Relaxed structures: R-3 Pd20Te7(01-12) on Cmce FeSi2(110)

1 cell of Pd20Te7(01-12) on 2 of FeSi2(110), with [01-1-1] along [001]; the film is strained by +4.9% and −1.0% in the plane and −2.5% along its normal. The learned potential PET-MAD placed the film on the substrate, for up to three pairs of terminations. DFT then relaxed up to 6 Å on each side of the interface, with the rest of the substrate held and the rest of the film rigid, and the same atoms of each slab alone.

The interface (64 Fe, 60 Pd, 128 Si and 21 Te atoms), relaxed in r2SCAN+rVV10:
273
Lattice="0 7.7428 0 -12.4596 0 0 0 0 51.2" pbc="T T F"
Si -7.665 2.154 6.599
Si -1.435 2.154 6.599
Si -10.728 3.487 6.636
Si -4.498 3.487 6.636
Si -10.453 7.396 6.797
Si -4.223 7.396 6.797
Si -7.282 5.646 6.925
Si -1.052 5.646 6.925
Fe -11.83 1.52 7.192
Fe -5.6 1.52 7.192
Fe -8.192 0.039 7.316
Fe -1.962 0.039 7.316
Fe -8.718 3.915 7.664
Fe -2.488 3.915 7.664
Fe -11.266 5.393 7.784
Fe -5.036 5.393 7.784
Si -9.626 1.769 7.917
Si -3.396 1.769 7.917
Si -6.441 3.582 8.098
Si -0.211 3.582 8.098
Si -12.427 7.351 8.335
Si -6.198 7.351 8.335
Si -9.178 6.026 8.453
Si -2.948 6.026 8.453
Si -11.589 1.771 9.465
Si -5.359 1.771 9.465
Si -8.327 0.38 9.565
Si -2.097 0.38 9.565
Si -8.123 4.256 9.841
Si -1.893 4.256 9.841
Si -11.155 5.977 9.986
Si -4.925 5.977 9.986
Fe -9.488 2.411 10.163
Fe -3.259 2.411 10.163
Fe -12.078 3.868 10.309
Fe -5.848 3.868 10.309
Fe -6.35 7.742 10.682
Fe -0.121 7.742 10.682
Fe -8.945 6.281 10.827
Fe -2.716 6.281 10.827
Si -7.263 2.113 10.953
Si -1.033 2.113 10.953
Si -10.312 0.374 11.104
Si -4.082 0.374 11.104
Si -10.094 4.253 11.399
Si -3.864 4.253 11.399
Si -6.839 5.629 11.481
Si -0.609 5.629 11.481
Si -9.214 2.114 12.476
Si -2.984 2.114 12.476
Si -12.191 3.487 12.573
Si -5.961 3.487 12.573
Si -11.968 7.358 12.857
Si -5.738 7.358 12.857
Si -8.791 5.629 13.014
Si -2.561 5.629 13.014
Fe -7.109 1.452 13.146
Fe -0.879 1.452 13.146
Fe -9.697 0 13.29
Fe -3.467 0 13.29
Fe -10.21 3.871 13.693
Fe -3.98 3.871 13.693
Fe -6.568 5.323 13.836
Fe -0.338 5.323 13.836
Si -11.116 1.758 13.969
Si -4.886 1.758 13.969
Si -7.939 3.487 14.125
Si -1.709 3.487 14.125
Si -7.715 7.358 14.41
Si -1.486 7.358 14.41
Si -10.693 5.985 14.507
Si -4.463 5.985 14.507
Si -6.838 1.758 15.502
Si -0.608 1.758 15.502
Si -9.815 0.385 15.599
Si -3.585 0.385 15.599
Si -9.592 4.256 15.883
Si -3.362 4.256 15.883
Si -6.415 5.985 16.04
Si -0.185 5.985 16.04
Fe -10.963 2.42 16.172
Fe -4.733 2.42 16.172
Fe -7.321 3.871 16.316
Fe -1.091 3.871 16.316
Fe -7.834 0 16.719
Fe -1.604 0 16.719
Fe -10.421 6.291 16.862
Fe -4.191 6.291 16.862
Si -8.739 2.114 16.995
Si -2.51 2.114 16.995
Si -11.793 0.385 17.151
Si -5.563 0.385 17.151
Si -11.569 4.256 17.436
Si -5.339 4.256 17.436
Si -8.317 5.629 17.533
Si -2.087 5.629 17.533
Si -10.692 2.114 18.527
Si -4.462 2.114 18.527
Si -7.439 3.487 18.625
Si -1.209 3.487 18.625
Si -7.216 7.358 18.909
Si -0.986 7.358 18.909
Si -10.269 5.629 19.066
Si -4.039 5.629 19.066
Fe -8.587 1.452 19.198
Fe -2.357 1.452 19.198
Fe -11.174 0 19.342
Fe -4.944 0 19.342
Fe -11.688 3.871 19.745
Fe -5.458 3.871 19.745
Fe -8.045 5.323 19.888
Fe -1.815 5.323 19.888
Si -6.363 1.758 20.021
Si -0.134 1.758 20.021
Si -9.416 3.487 20.177
Si -3.187 3.487 20.177
Si -9.193 7.358 20.462
Si -2.963 7.358 20.462
Si -12.17 5.985 20.559
Si -5.941 5.985 20.559
Si -8.316 1.758 21.553
Si -2.086 1.758 21.553
Si -11.293 0.385 21.651
Si -5.063 0.385 21.651
Si -11.069 4.256 21.935
Si -4.84 4.256 21.935
Si -7.893 5.985 22.092
Si -1.663 5.985 22.092
Fe -12.441 2.42 22.224
Fe -6.211 2.42 22.224
Fe -8.798 3.871 22.368
Fe -2.568 3.871 22.368
Fe -9.312 0 22.771
Fe -3.082 0 22.771
Fe -11.899 6.291 22.914
Fe -5.669 6.291 22.914
Si -10.217 2.114 23.047
Si -3.987 2.114 23.047
Si -7.04 0.385 23.203
Si -0.811 0.385 23.203
Si -6.817 4.256 23.488
Si -0.587 4.256 23.488
Si -9.794 5.629 23.585
Si -3.565 5.629 23.585
Si -12.166 2.115 24.577
Si -5.947 2.114 24.575
Si -8.915 3.495 24.679
Si -2.679 3.488 24.669
Si -2.462 7.346 24.959
Si -8.693 7.361 24.965
Si -11.742 5.63 25.123
Si -5.515 5.63 25.117
Fe -3.842 1.44 25.238
Fe -10.063 1.46 25.24
Fe -6.419 0.004 25.402
Fe -0.189 7.733 25.394
Fe -6.931 3.881 25.801
Fe -0.696 3.873 25.807
Fe -3.285 5.325 25.943
Si -1.619 1.737 26.04
Fe -9.514 5.339 25.96
Si -7.847 1.756 26.08
Si -10.888 3.494 26.239
Si -4.658 3.476 26.208
Si -10.668 7.374 26.526
Si -4.444 7.353 26.523
Si -7.407 6.004 26.627
Si -1.178 5.983 26.628
Si -3.586 1.722 27.581
Si -9.836 1.771 27.581
Si -6.526 0.408 27.727
Si -0.326 0.373 27.71
Si -6.28 4.237 27.973
Si -0.038 4.213 28.011
Si -3.126 6.006 28.149
Fe -1.475 2.383 28.169
Si -9.348 6.016 28.186
Fe -7.701 2.392 28.261
Fe -4.014 3.843 28.347
Fe -10.231 3.866 28.406
Fe -10.76 0.044 28.814
Fe -4.567 7.689 28.836
Fe -7.081 6.301 28.974
Fe -0.947 6.283 29.001
Si -5.461 2.179 29.144
Si -11.928 2.064 29.244
Si -8.567 0.446 29.289
Si -2.34 0.479 29.329
Si -2.02 4.188 29.391
Si -8.215 4.267 29.445
Si -4.969 5.525 29.574
Si -11.275 5.691 29.559
Pd -9.976 2.197 30.511
Pd -1.465 2.211 30.809
Pd -7.201 2.541 30.918
Pd -12.239 0.067 30.974
Pd -4.264 1.426 31.077
Pd -3.699 3.992 31.083
Te -6.531 7.618 31.139
Pd -7.832 5.283 31.505
Te -1.634 6.008 31.548
Pd -9.562 7.43 31.475
Te -10.404 4.497 31.822
Pd -4.205 6.571 31.772
Te -5.705 4.052 32.779
Pd -2.037 0.424 32.976
Pd -6.215 1.536 33.338
Te -0.833 2.791 33.364
Pd -12.335 5.418 33.398
Pd -8.45 3.461 33.528
Pd -11.573 0.659 33.571
Pd -6.492 6.484 33.66
Te -8.908 0.944 33.931
Pd -3.513 2.727 33.872
Pd -9.656 6.056 33.948
Pd -2.98 5.537 34.124
Te -4.24 0.141 34.461
Pd -10.931 3.302 34.777
Pd -5.952 3.411 35.391
Te -0.006 6.842 35.558
Pd -1.174 1.471 35.65
Pd -6.829 0.702 35.843
Pd -1.015 4.271 35.792
Te -7.872 5.416 35.775
Pd -10.226 0.632 36.236
Pd -5.217 6.098 36.154
Pd -8.599 2.983 36.453
Te -3.591 4.014 36.46
Pd -3.846 1.336 36.707
Pd -10.494 5.49 36.699
Pd -2.378 6.551 36.815
Te -11.496 2.886 37.332
Pd -8.153 6.971 37.842
Pd -0.032 0.285 37.964
Pd -6.684 4.443 37.954
Te -6.932 1.766 38.199
Pd -1.924 2.796 38.208
Pd -0.303 5.144 38.424
Pd -5.309 7.421 38.503
Te -2.609 0.295 38.947
Pd -9.561 1.421 38.918
Pd -3.845 4.992 38.858
Pd -9.419 4.242 38.975
Te -10.528 6.673 39.227
Pd -4.614 2.338 39.513
Pd -12.06 2.381 39.94
Te -6.254 5.671 40.23
Pd -7.356 0.293 40.469
Pd -7.253 3.162 40.521
Te -1.717 4.484 40.558
Pd -0.512 7.483 40.744
Pd -2.251 1.932 41.047
Pd -11.499 5.039 41.009
Pd -4.124 7.384 41.045
Pd -10.017 0.137 41.401
Te -9.834 2.938 41.397
Pd -4.287 4.563 41.519
Pd -8.473 5.484 41.653
Te -5.397 1.824 42.134
Pd -2.071 5.961 42.67
Pd -0.563 3.546 42.78
Pd -8.119 1.617 42.908
Pd -6.382 6.976 43.025
Pd -6.539 4.049 43.192
Pd -11.836 6.654 43.235
Te -1.156 0.865 43.263
Pd -11.073 1.682 43.406
Pd -3.302 2.938 43.477
Pd -10.325 4.404 43.476
Pd -3.697 0.186 43.699
Te -9.166 6.972 43.785
Te -4.389 5.396 44.148
Pd -5.868 1.651 44.582

The strained slab of R-3 Pd20Te7(01-12) alone (60 Pd and 21 Te atoms), relaxed in r2SCAN+rVV10:
81
Lattice="0 7.7428 0 -12.4596 0 0 0 0 28" pbc="T T F"
Te -6.114 0.302 6.957
Te -1.38 6.493 7.379
Pd -6.841 5.545 7.454
Pd -0.125 1.214 7.587
Pd -7.263 2.702 7.708
Te -9.329 4.847 7.819
Pd -11.147 6.707 7.875
Pd -3.983 1.667 8.09
Pd -4.12 6.554 8.154
Pd -2.416 4.166 8.309
Pd -10.055 2.349 8.429
Pd -8.511 7.554 8.392
Te -5.061 3.975 8.614
Pd -1.893 0.2 9.498
Pd -6.221 1.054 9.557
Te -0.52 2.782 9.559
Pd -0.395 5.458 9.687
Pd -11.405 0.601 10.065
Pd -8.19 3.826 10.058
Pd -6.331 6.075 10.061
Pd -9.931 5.97 10.33
Te -8.734 1.302 10.524
Pd -3.009 2.566 10.605
Pd -3.087 5.476 10.645
Te -4.185 0.119 10.848
Pd -10.879 3.347 11.136
Pd -5.633 3.429 11.164
Te -12.367 6.767 11.916
Pd -0.868 1.504 12.064
Te -7.833 5.466 12.128
Pd -6.562 0.825 12.244
Pd -0.912 4.282 12.217
Pd -10.136 0.628 12.643
Pd -5.127 6.095 12.561
Pd -8.509 2.979 12.86
Te -3.501 4.01 12.867
Pd -3.756 1.332 13.114
Pd -10.404 5.486 13.106
Pd -2.288 6.547 13.222
Te -11.406 2.882 13.739
Pd -8.063 6.967 14.249
Pd -12.401 0.281 14.371
Pd -6.594 4.439 14.361
Te -6.842 1.762 14.606
Pd -1.834 2.792 14.615
Pd -0.213 5.14 14.831
Pd -5.219 7.417 14.91
Pd -9.471 1.417 15.325
Pd -3.755 4.988 15.265
Te -2.519 0.291 15.354
Pd -9.329 4.239 15.382
Te -10.438 6.669 15.634
Pd -4.524 2.334 15.92
Pd -11.97 2.377 16.347
Te -6.164 5.667 16.637
Pd -7.266 0.289 16.875
Pd -7.163 3.158 16.928
Te -1.627 4.48 16.965
Pd -0.422 7.479 17.151
Pd -11.409 5.035 17.416
Pd -2.161 1.928 17.454
Pd -4.034 7.38 17.452
Pd -9.927 0.133 17.808
Te -9.744 2.934 17.804
Pd -4.197 4.559 17.926
Pd -8.383 5.481 18.059
Te -5.307 1.82 18.541
Pd -1.981 5.957 19.077
Pd -0.473 3.542 19.187
Pd -8.029 1.613 19.315
Pd -6.292 6.972 19.431
Pd -6.449 4.045 19.599
Pd -11.746 6.65 19.642
Te -1.066 0.861 19.67
Pd -10.983 1.678 19.813
Pd -3.212 2.934 19.884
Pd -10.235 4.4 19.883
Pd -3.607 0.182 20.106
Te -9.076 6.968 20.192
Te -4.299 5.392 20.555
Pd -5.778 1.647 20.988
